Relaxed point defects in Si9P4S12 (I-43m)

Each is one defect in a periodic cell, named by the atoms that it adds and removes. Nearby atoms may have rearranged, and its site needn't be the most stable one. Unless it was free, the lattice is the bulk crystal's, which may come from another functional.

One S vacancy (P8S23Si18, charge +2), relaxed in r2SCAN:
49
Lattice="0 0 -10.548 0 10.548 0 10.548 0 0" pbc="T T T"
Si 2.516 0.055 -10.49
Si 0.049 2.52 -10.488
S 1.2 6.687 -9.456
S 6.685 1.196 -9.448
S 9.409 3.917 -9.404
S 3.91 9.409 -9.404
S 4.153 4.152 -9.156
S 6.455 6.457 -9.173
P 9.143 9.142 -9.232
P 1.41 1.414 -9.06
Si 10.524 10.524 -8.13
Si 5.31 5.31 -7.768
S 9.234 1.01 -6.661
P 6.702 3.917 -6.675
P 3.916 6.701 -6.676
S 1.009 9.24 -6.656
S 4.175 1.406 -6.441
S 1.406 4.175 -6.439
S 9.179 6.479 -6.406
S 6.477 9.177 -6.407
Si 10.019 10.023 -5.55
Si 5.319 0.037 -5.273
Si 5.31 2.825 -5.286
Si 0.037 5.319 -5.271
Si 2.825 5.31 -5.286
Si 7.777 5.3 -5.27
Si 5.299 7.775 -5.269
S 6.466 1.428 -4.122
S 9.201 4.152 -4.137
S 1.428 6.466 -4.121
S 4.152 9.201 -4.138
P 3.904 3.904 -3.901
P 6.686 6.685 -3.875
S 9.316 9.326 -3.725
Si 5.289 5.288 -2.787
Si 10.383 10.389 -2.174
P 9.177 1.472 -1.413
S 6.442 4.141 -1.39
S 4.141 6.441 -1.39
P 1.471 9.186 -1.418
S 9.423 6.63 -1.212
S 6.625 9.423 -1.207
S 3.859 1.212 -1.125
S 1.205 3.858 -1.129
Si 5.265 0.037 -0.027
Si 0.036 5.269 -0.031
Si 5.298 5.298 -0.001
Si 10.536 8.013 -0.046
Si 8.009 10.534 -0.041

One P vacancy (P7S24Si18, charge +3), relaxed in r2SCAN:
49
Lattice="0 0 -10.548 0 10.548 0 10.548 0 0" pbc="T T T"
Si 8.028 0.048 -10.508
Si 5.381 0.069 -10.489
Si 0.065 5.381 -10.481
Si 0.046 8.027 -10.508
S 9.35 3.971 -9.402
S 3.961 9.372 -9.401
S 6.713 1.232 -9.328
S 1.225 6.716 -9.319
S 4.116 4.115 -9.166
S 6.417 6.423 -9.167
P 9.09 9.091 -9.226
Si 5.268 5.268 -7.759
Si 10.168 10.145 -7.695
P 6.663 3.881 -6.67
P 3.885 6.661 -6.664
S 9.401 1.161 -6.601
S 1.141 9.326 -6.579
S 4.116 1.379 -6.432
S 1.389 4.115 -6.438
S 9.16 6.405 -6.435
S 6.416 9.155 -6.44
Si 5.27 2.789 -5.284
Si 0.005 5.26 -5.284
Si 2.794 5.266 -5.28
Si 7.748 5.268 -5.274
Si 5.283 7.741 -5.274
Si 5.272 10.547 -5.285
Si 0.078 0.059 -5.174
S 6.426 1.383 -4.136
S 9.162 4.102 -4.142
S 1.385 6.412 -4.125
S 4.123 9.154 -4.136
P 3.885 3.879 -3.888
P 6.685 6.673 -3.871
S 9.42 9.444 -3.875
S 1.241 1.219 -3.838
Si 5.278 5.273 -2.805
Si 0.046 0.047 -2.527
P 9.095 1.333 -1.46
P 1.328 9.091 -1.463
S 6.412 4.111 -1.391
S 4.112 6.409 -1.394
S 3.97 1.15 -1.204
S 1.161 3.96 -1.172
S 9.437 6.678 -1.127
S 6.682 9.429 -1.12
Si 10.157 2.861 -0.387
Si 2.862 10.159 -0.403
Si 5.266 5.266 -0.001

One P vacancy (P7S24Si18, charge -3), relaxed in r2SCAN:
49
Lattice="0 0 -10.548 0 10.548 0 10.548 0 0" pbc="T T T"
Si 5.169 0.04 -10.538
Si 0.042 5.161 -10.529
Si 2.095 0.304 -10.255
Si 0.187 2.072 -10.331
S 6.678 1.145 -9.434
S 1.137 6.66 -9.409
S 9.527 3.808 -9.33
S 3.836 9.531 -9.328
S 4.113 4.11 -9.161
S 6.405 6.411 -9.17
P 9.156 9.175 -9.165
Si 0.204 0.198 -8.483
Si 5.266 5.265 -7.767
S 9.592 1.224 -6.754
P 6.661 3.871 -6.678
P 3.879 6.661 -6.674
S 1.191 9.422 -6.739
S 4.111 1.387 -6.438
S 1.4 4.119 -6.434
S 9.163 6.412 -6.432
S 6.416 9.16 -6.431
Si 0.066 10.542 -5.39
Si 5.267 2.781 -5.285
Si 0.003 5.26 -5.29
Si 2.789 5.272 -5.277
Si 7.763 5.261 -5.287
Si 5.272 7.758 -5.284
Si 5.256 10.543 -5.291
S 6.415 1.38 -4.147
S 9.164 4.111 -4.143
S 1.384 6.407 -4.132
S 4.121 9.153 -4.134
S 9.425 9.397 -3.972
S 1.163 1.113 -3.891
P 3.879 3.875 -3.89
P 6.669 6.659 -3.89
Si 5.271 5.265 -2.792
Si 10.517 10.533 -2.488
P 9.171 1.387 -1.386
S 6.418 4.123 -1.389
S 4.116 6.412 -1.395
P 1.364 9.257 -1.282
S 9.429 6.578 -1.155
S 6.571 9.397 -1.152
S 3.843 1.218 -1.082
S 1.2 3.805 -1.064
Si 5.255 5.258 -0.007
Si 10.508 8.062 -0.007
Si 8.057 10.514 -0.047

One P vacancy (P7S24Si18, charge +1), relaxed in r2SCAN:
49
Lattice="0 0 -10.548 0 10.548 0 10.548 0 0" pbc="T T T"
Si 2.292 0.028 -10.502
Si 0.023 2.317 -10.538
Si 0.102 5.141 -10.452
Si 5.272 5.266 -10.536
Si 5.132 0.101 -10.446
S 6.636 1.182 -9.372
S 1.18 6.635 -9.369
S 9.548 3.705 -9.275
S 3.706 9.545 -9.264
S 6.431 6.424 -9.16
P 9.147 9.146 -9.227
S 4.13 4.128 -9.135
Si 0.05 0.018 -8.255
Si 5.288 5.283 -7.743
S 9.578 1.281 -6.858
S 1.287 9.528 -6.848
P 6.679 3.892 -6.655
P 3.899 6.675 -6.656
S 4.13 1.412 -6.421
S 1.418 4.129 -6.424
S 9.177 6.411 -6.437
S 6.418 9.174 -6.435
Si 0.115 0.094 -5.42
Si 5.271 0.013 -5.28
Si 5.286 2.806 -5.265
Si 0.018 5.268 -5.282
Si 2.81 5.285 -5.266
Si 7.771 5.281 -5.266
Si 5.289 7.766 -5.266
S 6.428 1.39 -4.122
S 9.18 4.111 -4.138
S 1.394 6.427 -4.124
S 4.118 9.172 -4.136
S 9.448 9.442 -4.112
S 1.193 1.173 -3.919
P 3.896 3.894 -3.874
P 6.69 6.682 -3.865
Si 5.287 5.283 -2.782
Si 10.532 10.517 -2.612
P 9.149 1.318 -1.411
S 6.416 4.111 -1.376
S 4.118 6.413 -1.375
P 1.33 9.143 -1.402
S 9.443 6.445 -1.111
S 6.441 9.444 -1.107
S 3.691 1.281 -0.988
S 1.282 3.711 -1.011
Si 10.523 7.943 -0.03
Si 7.941 10.522 -0.028

One P vacancy (P7S24Si18, charge -1), loosely relaxed in r2SCAN:
49
Lattice="0 0 -10.548 0 10.548 0 10.548 0 0" pbc="T T T"
Si 5.271 5.295 -10.532
Si 10.456 5.122 -10.448
Si 5.137 10.462 -10.426
Si 10.316 2.214 -10.255
Si 2.241 10.304 -10.212
S 6.633 1.053 -9.398
S 9.143 3.838 -9.371
S 1.04 6.607 -9.392
S 3.863 9.131 -9.353
P 9.269 9.275 -9.264
S 6.449 6.445 -9.163
S 4.125 4.182 -9.119
Si 0.343 0.271 -8.631
Si 5.301 5.323 -7.74
S 9.871 1.378 -6.948
S 1.33 9.525 -6.897
P 6.673 3.907 -6.656
P 3.92 6.717 -6.643
S 1.431 4.189 -6.462
S 4.133 1.414 -6.434
S 9.163 6.452 -6.428
S 6.456 9.196 -6.398
Si 0.231 0.098 -5.501
Si 5.277 0.03 -5.275
Si 5.268 2.824 -5.277
Si 0.022 5.302 -5.305
Si 2.808 5.327 -5.277
Si 7.781 5.289 -5.269
Si 5.313 7.793 -5.244
S 9.202 4.119 -4.168
S 6.412 1.428 -4.121
S 1.39 6.45 -4.13
S 4.141 9.191 -4.117
S 9.51 9.522 -4.127
S 1.268 1.171 -3.911
P 3.871 3.91 -3.885
P 6.696 6.674 -3.853
Si 5.273 5.283 -2.783
Si 0.029 0.026 -2.572
P 9.097 1.38 -1.473
S 6.383 4.108 -1.372
S 4.116 6.426 -1.383
P 1.368 9.106 -1.424
S 9.387 6.485 -1.187
S 6.481 9.399 -1.184
S 1.163 3.601 -0.705
S 3.594 1.178 -0.64
Si 10.488 7.982 -0.1
Si 7.999 10.503 -0.124

One Si vacancy (P8S24Si17, charge -4), loosely relaxed in r2SCAN:
49
Lattice="0 0 -10.548 0 10.548 0 10.548 0 0" pbc="T T T"
Si 8.085 0.002 -10.546
Si 0.013 2.502 -10.538
Si 0.003 5.279 -10.539
Si 0.007 8.051 -10.547
S 6.67 1.147 -9.401
S 9.426 3.892 -9.368
S 1.143 6.668 -9.381
S 3.892 9.399 -9.408
S 4.092 4.164 -9.177
S 6.438 6.386 -9.17
P 9.169 9.161 -9.151
P 1.414 1.403 -9.145
Si 0.013 0.01 -8.047
Si 5.265 5.272 -7.717
S 9.426 1.181 -6.656
P 6.64 3.896 -6.654
S 1.133 9.387 -6.654
S 1.757 3.974 -6.58
P 3.892 6.643 -6.645
S 8.777 6.56 -6.598
S 4.092 1.372 -6.386
S 6.458 9.17 -6.379
Si 0.002 0.008 -5.27
Si 5.264 2.834 -5.28
Si 2.636 5.279 -5.273
Si 7.895 5.265 -5.286
Si 5.282 7.705 -5.283
Si 5.271 10.544 -5.274
S 6.438 1.383 -4.165
S 4.104 9.153 -4.169
S 8.786 3.953 -3.998
S 1.734 6.575 -3.974
S 1.143 1.167 -3.88
P 3.89 3.905 -3.909
P 6.662 6.64 -3.908
S 9.408 9.392 -3.891
Si 5.278 5.267 -2.846
Si 0.006 0.001 -2.498
P 9.169 1.397 -1.387
S 6.454 4.17 -1.382
S 4.1 6.378 -1.397
P 1.397 9.151 -1.397
S 1.134 3.894 -1.161
S 9.409 6.658 -1.156
S 3.892 1.141 -1.149
S 6.673 9.402 -1.147
Si 2.473 0 -0.001
Si 5.27 5.276 -0.006
Si 5.282 10.546 -0.003

One Si vacancy (P8S24Si17, charge -3, atomic moments summing to 0.6 μB), loosely relaxed in r2SCAN:
49
Lattice="0 0 -10.548 0 10.548 0 10.548 0 0" pbc="T T T"
Si 8.086 0.003 -10.546
Si 0.012 2.497 -10.544
S 6.672 1.147 -9.402
S 9.417 3.889 -9.388
S 1.143 6.666 -9.387
S 3.894 9.398 -9.408
S 4.109 4.149 -9.165
S 6.434 6.395 -9.177
P 9.166 9.159 -9.154
P 1.411 1.399 -9.149
Si 0.012 0.003 -8.052
Si 5.286 5.271 -7.723
S 9.417 1.159 -6.659
P 6.669 3.889 -6.658
P 3.897 6.642 -6.657
S 1.14 9.385 -6.659
S 8.821 6.584 -6.558
S 1.6 4.045 -6.53
S 4.107 1.382 -6.401
S 6.431 9.167 -6.407
Si 5.283 2.824 -5.278
Si 2.653 5.285 -5.264
Si 7.913 5.262 -5.294
Si 5.282 7.711 -5.283
Si 0.003 10.544 -5.271
Si 5.268 10.544 -5.277
S 6.434 1.372 -4.152
S 4.118 9.155 -4.154
S 8.833 4.01 -3.964
S 1.661 6.541 -4.004
S 1.144 1.159 -3.884
P 3.893 3.89 -3.907
P 6.676 6.647 -3.901
S 9.41 9.389 -3.885
Si 5.28 5.265 -2.842
Si 0.005 0 -2.495
P 9.166 1.395 -1.39
S 6.43 4.142 -1.386
S 4.119 6.393 -1.396
P 1.397 9.154 -1.395
S 3.893 1.141 -1.151
S 1.141 3.89 -1.161
S 9.41 6.663 -1.16
S 6.677 9.401 -1.148
Si 2.479 -0.001 -0.002
Si 0.003 5.279 -0.002
Si 5.269 5.271 -0.006
Si 0.005 8.054 0
Si 5.285 10.545 -0.004

One interstitial S atom (P8S25Si18, charge -2), relaxed in r2SCAN:
51
Lattice="0 0 -10.548 0 10.548 0 10.548 0 0" pbc="T T T"
Si 2.422 0.011 -10.542
Si 10.534 8.125 -10.535
Si 8.041 0.177 -10.371
Si 10.375 2.507 -10.37
S 1.335 6.773 -9.55
S 3.78 9.22 -9.551
S 6.24 1.023 -9.519
S 9.546 4.31 -9.505
S 4.093 4.15 -9.173
S 6.397 6.444 -9.165
P 1.424 1.413 -9.138
P 9.138 9.134 -9.135
S 8.875 1.676 -8.876
Si 10.378 0.178 -8.043
Si 5.269 5.271 -7.77
P 6.666 3.868 -6.684
P 3.884 6.658 -6.668
S 1.197 9.347 -6.719
S 4.094 1.376 -6.4
S 1.375 4.132 -6.417
S 9.164 6.44 -6.404
S 6.41 9.17 -6.416
S 9.541 1.041 -6.243
Si 5.271 2.779 -5.281
Si 0.004 5.289 -5.259
Si 2.787 5.271 -5.276
Si 7.762 5.265 -5.285
Si 5.277 7.752 -5.278
Si 5.253 10.541 -5.257
Si 0.225 10.333 -5.146
S 6.4 1.384 -4.108
S 9.163 4.141 -4.112
S 1.407 6.428 -4.118
S 4.123 9.133 -4.118
P 3.886 3.879 -3.892
P 6.674 6.658 -3.89
S 1.329 1.008 -3.777
S 9.534 9.236 -3.787
Si 5.277 5.27 -2.797
Si 10.531 0.02 -2.424
P 9.134 1.416 -1.415
S 6.41 4.134 -1.377
S 4.12 6.43 -1.418
P 1.339 9.203 -1.352
S 3.785 1 -1.328
S 9.538 6.761 -1.316
S 1.197 3.827 -1.207
S 6.726 9.35 -1.197
Si 0.229 5.402 -0.22
Si 5.15 10.326 -0.221
Si 5.251 5.293 -0.008

One interstitial S atom (P8S25Si18, charge -1, atomic moments summing to 0.6 μB), loosely relaxed in r2SCAN:
51
Lattice="0 0 -10.548 0 10.548 0 10.548 0 0" pbc="T T T"
Si 10.472 8.121 -10.535
Si 10.545 2.501 -10.424
Si 7.986 0.22 -10.324
S 3.777 9.155 -9.619
S 6.176 1.044 -9.495
S 1.261 6.776 -9.525
S 9.63 4.182 -9.413
P 1.529 1.38 -9.169
S 4.083 4.175 -9.175
S 6.421 6.437 -9.157
P 9.142 9.209 -9.103
S 8.827 1.728 -8.824
Si 0.001 0.119 -8.049
Si 5.266 5.281 -7.766
P 6.65 3.869 -6.68
P 3.887 6.67 -6.659
S 1.206 9.325 -6.692
S 9.626 1.137 -6.376
S 4.083 1.374 -6.374
S 1.397 4.132 -6.416
S 9.166 6.424 -6.422
S 6.41 9.176 -6.421
Si 5.267 2.782 -5.269
Si 0.007 5.278 -5.27
Si 2.795 5.281 -5.267
Si 7.761 5.258 -5.29
Si 5.288 7.755 -5.273
Si 0.182 10.36 -5.165
Si 5.263 10.544 -5.248
S 6.423 1.392 -4.114
S 9.165 4.126 -4.126
S 1.393 6.429 -4.118
S 4.143 9.134 -4.099
P 3.888 3.889 -3.879
P 6.687 6.657 -3.892
S 1.253 1.033 -3.777
S 9.42 9.323 -3.837
Si 5.288 5.276 -2.794
Si 10.467 0.021 -2.43
S 3.782 0.935 -1.392
S 6.411 4.129 -1.372
S 4.142 6.449 -1.415
P 1.269 9.152 -1.405
P 9.137 1.448 -1.335
S 1.205 3.853 -1.224
S 9.426 6.713 -1.233
S 6.782 9.382 -1.165
Si 0.186 5.386 -0.193
Si 5.149 10.316 -0.231
Si 2.428 10.483 -0.07
Si 5.262 5.301 -0.005

One interstitial P atom (P9S24Si18, charge +1), relaxed in r2SCAN:
51
Lattice="0 0 -10.548 0 10.548 0 10.548 0 0" pbc="T T T"
Si 2.578 0.056 -10.424
Si 10.537 2.54 -10.412
Si 8.143 10.462 -10.372
Si 5.376 10.435 -10.287
S 1.342 6.713 -9.514
S 9.457 4.052 -9.335
S 6.177 6.393 -9.336
S 3.861 9.302 -9.284
S 6.781 0.963 -9.096
P 1.432 1.442 -9.07
S 3.968 3.999 -9.147
P 9.342 9.056 -9.107
Si 0.086 10.543 -8.032
Si 5.135 5.246 -7.862
P 6.669 3.946 -6.854
S 9.342 1.123 -6.751
S 4.262 1.236 -6.778
P 3.719 6.586 -6.725
S 1.101 4.081 -6.543
S 1.285 9.568 -6.533
S 6.372 8.917 -6.447
S 9.024 6.523 -6.265
Si 5.374 2.625 -5.632
Si 2.535 5.187 -5.457
Si 5.248 10.425 -5.44
Si 0.07 0.241 -5.282
Si 7.593 5.264 -5.285
Si 5.081 7.66 -5.285
Si 10.343 5.204 -5.249
S 6.411 1.304 -4.329
P 3.834 3.699 -4.281
S 4.019 9.181 -4.216
S 8.936 4.045 -4.146
S 1.288 6.226 -4.091
P 6.385 6.509 -3.86
P 0.842 1.815 -3.82
S 9.49 9.719 -3.815
S 2.933 1.884 -3.607
Si 5.049 5.048 -2.807
Si 0.058 0.255 -2.331
S 3.803 6.143 -1.491
S 6.209 3.942 -1.424
P 1.515 9.347 -1.412
P 9.095 1.435 -1.171
S 9.538 6.728 -1.215
S 1.145 3.844 -1.117
S 6.723 9.327 -0.969
S 4.111 1.184 -0.834
Si 5.038 5.12 -0.06
Si 0.162 8.122 -0.072
Si 0.086 5.338 -0.019

One interstitial P atom (P9S24Si18, charge +3), loosely relaxed in r2SCAN:
51
Lattice="0 0 -10.548 0 10.548 0 10.548 0 0" pbc="T T T"
Si 2.447 0.112 -10.519
Si 5.192 0.097 -10.458
Si 8.168 0.164 -10.512
Si 10.519 5.428 -10.522
Si 10.519 8.181 -10.518
S 6.774 1.54 -9.407
S 9.389 4.004 -9.388
S 4.119 3.967 -9.266
S 1.11 6.809 -9.346
S 3.853 9.513 -9.31
P 1.414 1.564 -9.157
S 6.522 6.2 -9.167
P 9.112 9.288 -9.09
Si 10.539 0.172 -8.153
Si 5.264 5.08 -7.89
P 7.08 1.495 -7.138
S 9.42 1.524 -6.774
P 3.951 6.457 -6.725
S 1.026 9.618 -6.644
P 6.53 3.652 -6.533
S 1.426 3.994 -6.497
S 9.148 6.218 -6.523
S 4.131 1.205 -6.434
S 6.455 9.002 -6.428
Si 0.051 5.154 -5.354
Si 7.884 5.088 -5.262
Si 2.779 5.156 -5.324
Si 5.311 7.552 -5.327
Si 5.257 10.311 -5.252
Si 10.446 0.122 -5.201
Si 5.091 2.592 -5.092
S 1.394 6.393 -4.262
S 4.111 8.916 -4.158
S 6.369 1.204 -4.072
S 9.27 3.991 -4.117
P 6.696 6.454 -3.952
S 1.086 1.272 -3.89
S 9.304 9.526 -3.862
P 3.777 3.804 -3.811
Si 5.29 5.14 -2.793
Si 10.512 0.114 -2.454
P 9.159 1.555 -1.392
S 6.464 3.968 -1.448
S 4.236 6.369 -1.392
P 1.37 9.261 -1.376
S 3.898 1.25 -1.102
S 1.143 4.07 -1.142
S 9.344 6.808 -1.11
S 6.662 9.598 -0.996
Si 5.339 5.132 -0.06
Si 0.017 2.659 -0.01

One interstitial P atom (P9S24Si18, charge -1), relaxed in r2SCAN:
51
Lattice="0 0 -10.548 0 10.548 0 10.548 0 0" pbc="T T T"
Si 0.038 5.186 -10.507
Si 0.067 7.951 -10.495
Si 2.572 10.444 -10.401
Si 5.388 10.458 -10.404
S 6.827 1.11 -9.398
S 9.406 3.786 -9.422
S 1.125 6.55 -9.272
S 4.062 4.106 -9.153
S 6.403 6.354 -9.222
P 9.176 9.041 -9.195
S 4.012 9.341 -9.214
P 1.395 1.328 -9.112
Si 10.501 10.472 -8.11
Si 5.225 5.283 -7.782
S 9.115 0.955 -6.851
P 6.59 3.902 -6.66
S 1.29 4.404 -6.67
P 3.88 6.738 -6.72
S 1.143 9.476 -6.645
S 4.082 1.394 -6.478
S 8.99 6.547 -6.434
S 6.418 9.206 -6.309
Si 10.472 0.18 -5.386
Si 2.7 5.379 -5.384
Si 10.449 5.392 -5.384
Si 5.165 2.812 -5.295
Si 7.65 5.332 -5.279
Si 5.235 7.773 -5.252
Si 5.156 0.019 -5.241
S 0.79 1.932 -4.637
S 9.115 4.166 -4.242
S 1.304 6.486 -4.193
S 3.987 9.152 -4.152
S 6.265 1.436 -4.072
P 3.721 3.93 -3.979
P 6.581 6.67 -3.833
S 9.663 9.504 -3.847
P 2.03 1.04 -3.187
Si 5.14 5.258 -2.829
Si 0.356 10.498 -2.358
S 6.273 4.055 -1.451
P 9.301 1.272 -1.43
S 4.033 6.397 -1.385
S 9.49 6.576 -1.155
P 1.545 8.984 -1.224
S 1.207 3.83 -1.118
S 6.7 9.326 -1.113
S 3.992 1.08 -0.931
Si 0.055 2.396 -0.017
Si 5.193 5.225 -0.027
Si 8.169 10.478 -0.048

One interstitial P atom (P9S24Si18, charge -3), loosely relaxed in r2SCAN:
51
Lattice="0 0 -10.548 0 10.548 0 10.548 0 0" pbc="T T T"
Si 0.061 8.106 -10.52
Si 5.296 10.405 -10.515
Si 8.066 10.46 -10.418
S 9.389 4.021 -9.614
S 1.224 6.618 -9.509
S 6.611 1.045 -9.34
P 1.502 1.526 -9.324
S 3.813 9.432 -9.324
S 4.076 4.132 -9.191
S 6.228 6.583 -9.23
P 9.284 9.171 -9.056
Si 0.046 0.249 -8.188
Si 5.237 5.281 -7.776
S 9.394 1.851 -7.581
P 6.631 3.946 -6.791
P 3.765 6.556 -6.663
S 1.049 9.906 -6.548
S 1.329 4.042 -6.387
S 9.176 6.472 -6.372
S 6.402 8.932 -6.276
S 4.638 1.365 -6.127
P 8.357 0.937 -5.966
Si 7.682 5.231 -5.349
Si 10.516 5.261 -5.262
Si 2.783 5.124 -5.237
Si 5.13 7.591 -5.246
Si 10.137 0.097 -5.107
Si 5.808 2.795 -4.88
Si 5.411 10.344 -4.949
S 9.088 4.115 -4.174
S 3.933 8.967 -4.153
S 1.38 6.376 -4.128
P 3.869 3.749 -3.912
P 6.564 6.535 -3.885
S 0.96 1.202 -3.764
S 9.466 9.163 -3.69
S 6.466 0.732 -3.46
Si 5.193 5.127 -2.835
Si 10.516 10.485 -2.4
S 4.043 6.383 -1.462
S 1.079 3.899 -1.377
P 1.437 9.168 -1.364
S 4.029 0.959 -1.286
P 9.086 1.292 -1.32
S 6.351 4.107 -1.339
S 9.427 6.803 -1.217
S 6.717 9.141 -0.91
Si 0.036 5.337 -0.197
Si 2.539 0.041 -0.056
Si 10.527 2.524 -0.112
Si 5.181 5.32 -0.028

One interstitial P atom (P9S24Si18, charge +2, atomic moments summing to 0.5 μB), loosely relaxed in r2SCAN:
51
Lattice="0 0 -10.548 0 10.548 0 10.548 0 0" pbc="T T T"
Si 2.472 0.058 -10.463
Si 5.213 0.132 -10.546
Si 8.197 0.219 -10.518
Si 0.082 2.617 -10.516
Si 10.468 5.404 -10.408
Si 10.44 8.174 -10.357
S 6.688 1.654 -9.608
S 4.066 4.048 -9.365
S 9.371 3.896 -9.347
S 3.969 9.571 -9.273
S 6.493 6.228 -9.19
S 0.989 6.78 -9.162
P 1.465 1.52 -9.109
P 9.097 9.41 -8.99
Si 0.093 0.153 -7.97
Si 5.17 5.146 -7.936
P 6.938 1.63 -7.45
P 3.881 6.539 -6.764
P 6.381 3.667 -6.64
S 9.11 6.15 -6.639
S 1.173 9.41 -6.638
S 9.69 1.367 -6.477
S 1.445 3.997 -6.517
S 6.382 9.105 -6.475
S 3.878 1.214 -6.277
Si 7.816 5.038 -5.389
Si 0.007 5.128 -5.423
Si 5.303 7.6 -5.387
Si 2.744 5.219 -5.343
Si 5.176 10.373 -5.257
Si 0.158 0.008 -5.148
Si 5 2.616 -5.127
S 1.296 6.4 -4.301
S 9.207 3.959 -4.219
S 6.313 1.264 -4.124
P 6.726 6.475 -4.062
S 4.139 8.898 -4.129
P 3.748 3.892 -3.82
S 9.471 9.441 -3.822
S 1.352 1.075 -3.742
Si 5.301 5.217 -2.87
Si 0.088 10.543 -2.391
S 6.455 4.025 -1.517
S 4.292 6.476 -1.459
P 9.288 1.519 -1.407
S 3.825 1.159 -1.197
P 1.377 9.131 -1.208
S 1.15 4.122 -1.048
S 9.28 6.795 -0.97
S 6.723 9.638 -1.043
Si 5.337 5.194 -0.125

One interstitial Si atom (P8S24Si19, charge +4), loosely relaxed in r2SCAN:
51
Lattice="0 0 -10.548 0 10.548 0 10.548 0 0" pbc="T T T"
Si 8.068 0.076 -10.471
Si 10.434 2.47 -10.472
Si 0.038 5.501 -10.522
Si 10.491 8.165 -10.475
Si 2.355 0.102 -10.45
S 9.146 3.809 -9.319
S 4.222 4.018 -9.272
S 6.511 6.349 -9.293
S 1.125 6.775 -9.29
S 3.77 9.47 -9.301
S 6.75 1.298 -9.234
P 9.064 9.183 -9.087
P 1.307 1.507 -9.043
Si 10.435 0.076 -8.079
Si 7.938 2.63 -7.921
Si 5.288 5.273 -7.946
P 3.954 6.586 -6.757
S 9.144 1.227 -6.741
P 6.646 3.933 -6.617
S 1.014 9.572 -6.595
S 4.222 1.275 -6.532
S 1.478 4.024 -6.526
S 9.291 6.363 -6.496
S 6.521 9.044 -6.533
Si 0.145 5.198 -5.351
Si 2.88 5.173 -5.377
Si 5.359 7.667 -5.375
Si 5.363 10.409 -5.378
Si 5.288 2.603 -5.279
Si 7.955 5.293 -5.256
Si 0.039 0.031 -5.048
S 6.512 1.257 -4.202
S 9.29 4.052 -4.187
S 1.519 6.345 -4.204
S 4.188 9.057 -4.235
P 3.954 3.792 -3.966
P 6.739 6.607 -3.941
S 1.122 1.264 -3.771
S 9.349 9.456 -3.81
Si 5.358 5.173 -2.882
Si 10.488 0.077 -2.383
S 6.52 4.015 -1.504
S 4.186 6.312 -1.493
P 9.06 1.464 -1.363
P 1.351 9.223 -1.329
S 3.767 1.255 -1.083
S 9.349 6.74 -1.096
S 1.011 3.952 -0.981
S 6.566 9.545 -1.008
Si 5.362 5.172 -0.14
Si 5.034 0.003 -0.006

S in place of one Si atom (P8S25Si17, charge +1, atomic moments summing to 0.6 μB), loosely relaxed in r2SCAN:
50
Lattice="0 0 -10.548 0 10.548 0 10.548 0 0" pbc="T T T"
Si 0.039 5.226 -10.514
Si 10.488 7.977 -10.454
Si 8.061 10.507 -10.509
S 3.78 9.647 -9.63
S 6.689 1.155 -9.391
S 9.426 3.855 -9.345
S 1.156 6.624 -9.343
S 4.147 4.098 -9.172
S 6.403 6.441 -9.169
P 1.3 1.335 -9.099
P 9.1 9.097 -9.1
Si 10.482 10.455 -7.975
Si 5.282 5.263 -7.766
P 6.686 3.878 -6.679
P 3.886 6.655 -6.68
S 9.412 1.12 -6.588
S 1.157 9.347 -6.624
S 6.39 9.163 -6.461
S 4.121 1.391 -6.418
S 1.398 4.105 -6.417
S 9.178 6.411 -6.424
Si 5.294 2.791 -5.288
Si 0.009 5.258 -5.271
Si 2.806 5.265 -5.281
Si 7.766 5.269 -5.278
Si 5.274 7.75 -5.286
Si 5.266 10.544 -5.279
Si 0.04 10.509 -5.221
S 6.441 1.381 -4.141
S 9.164 4.115 -4.123
S 1.404 6.406 -4.122
S 4.135 9.151 -4.121
P 3.908 3.883 -3.893
P 6.687 6.68 -3.893
S 1.175 1.136 -3.837
S 9.439 9.333 -3.848
Si 5.293 5.284 -2.807
Si 10.514 0.019 -2.482
S 4.223 1.436 -1.448
P 9.126 1.365 -1.369
S 6.451 4.142 -1.399
S 4.123 6.406 -1.399
P 1.303 9.118 -1.321
S 1.175 3.836 -1.13
S 9.426 6.596 -1.137
S 6.68 9.383 -1.148
Si 5.333 0.193 -0.192
S 2.241 0.061 -0.043
Si 10.507 2.481 -0.016
Si 5.275 5.267 -0.007

Si in place of one S atom (P8S23Si19, charge -2), relaxed in r2SCAN:
50
Lattice="0 0 -10.548 0 10.548 0 10.548 0 0" pbc="T T T"
Si 10.516 5.249 -10.523
Si 10.539 8.065 -10.516
Si 5.248 10.513 -10.523
Si 8.064 10.538 -10.508
S 9.381 3.847 -9.385
S 1.11 6.627 -9.354
S 3.841 9.375 -9.392
S 6.622 1.102 -9.346
P 1.364 1.363 -9.212
S 4.12 4.12 -9.164
S 6.411 6.414 -9.154
P 9.134 9.129 -9.135
Si 10.534 10.532 -8.061
Si 5.264 5.266 -7.749
S 9.419 1.172 -6.721
S 1.174 9.428 -6.714
P 6.652 3.894 -6.639
P 3.892 6.653 -6.637
S 4.165 1.395 -6.477
S 1.398 4.167 -6.485
S 9.159 6.426 -6.434
S 6.425 9.157 -6.434
Si 5.265 0 -5.299
Si 5.257 2.782 -5.257
Si 0 5.259 -5.302
Si 2.782 5.253 -5.258
Si 7.765 5.294 -5.265
Si 5.295 7.763 -5.263
Si 0.175 0.186 -5.179
S 9.162 4.096 -4.169
S 4.105 9.163 -4.162
S 6.414 1.376 -4.13
S 1.374 6.405 -4.128
P 3.851 3.85 -3.852
P 6.702 6.699 -3.854
S 9.449 9.452 -3.937
Si 1.432 1.466 -3.805
Si 5.276 5.277 -2.823
Si 0.093 0.104 -2.588
P 9.121 1.322 -1.388
S 6.415 4.127 -1.395
S 4.126 6.416 -1.397
P 1.317 9.129 -1.397
S 3.876 1.067 -1.18
S 1.067 3.876 -1.179
S 9.383 6.645 -1.123
S 6.648 9.383 -1.121
Si 10.488 2.43 -0.035
Si 5.267 5.269 -0.008
Si 2.428 10.489 -0.041
